Relaxed surfaces of SnRh3Sc4 (P4/mmm)

Miller indices refer to the conventional cell with roughly a = 3.2 Å, c = 13.6 Å. A slab's termination, or an adsorbate's site, needn't be the most stable one. Unless it was free, the lattice is the bulk crystal's, which may come from another functional.

A (001) slab (3 Rh, 4 Sc and 1 Sn atoms), relaxed in RPBE with the first 4 atoms held:
8
Lattice="3.2159 0 0 0 3.2159 0 0 0 27.2507" pbc="T T F"
Sc 1.608 1.608 10.789
Rh 0 0 12.456
Sc 1.608 1.608 14.122
Rh 0 0 15.824
Sc 1.608 1.608 7.537
Rh 0 0 9.011
Sc 1.608 1.608 17.454
Sn 0 0 19.914

A (001) slab with N added as an adsorbate (1 N, 12 Rh, 16 Sc and 4 Sn atoms), relaxed in RPBE with the first 20 atoms held:
33
Lattice="6.4318 0 0 0 6.4318 0 0 0 27.2507" pbc="T T F"
Sn 0 0 6.087
Sn 3.216 0 6.087
Sn 0 3.216 6.087
Sn 3.216 3.216 6.087
Sc 1.608 1.608 8.547
Sc 4.824 1.608 8.547
Sc 1.608 4.824 8.547
Sc 4.824 4.824 8.547
Rh 0 0 10.176
Rh 3.216 0 10.176
Rh 0 3.216 10.176
Rh 3.216 3.216 10.176
Sc 1.608 1.608 11.879
Sc 4.824 1.608 11.879
Sc 1.608 4.824 11.879
Sc 4.824 4.824 11.879
Rh 0 0 13.545
Rh 3.216 0 13.545
Rh 0 3.216 13.545
Rh 3.216 3.216 13.545
Sc 1.619 1.619 15.208
Sc 4.813 1.619 15.208
Sc 1.619 4.813 15.208
Sc 4.813 4.813 15.208
Rh 0 0 16.681
Rh 3.216 0 16.989
Rh 0 3.216 16.989
Rh 3.216 3.216 16.966
Sc 1.528 1.528 18.491
Sc 4.903 1.528 18.491
Sc 1.528 4.903 18.491
Sc 4.903 4.903 18.491
N 0 0 18.919
